Relaxed crystal structures

BaSrPb (Pnma), relaxed in r2SCAN+rVV10:
{"group": "Pnma", "cell": {"a": 8.923, "b": 5.501, "c": 10.144}, "sites": [["Ba", "4c", 0.0217, 0.25, 0.6812], ["Sr", "4c", 0.1487, 0.25, 0.0761], ["Pb", "4c", 0.2631, 0.25, 0.3955]]}
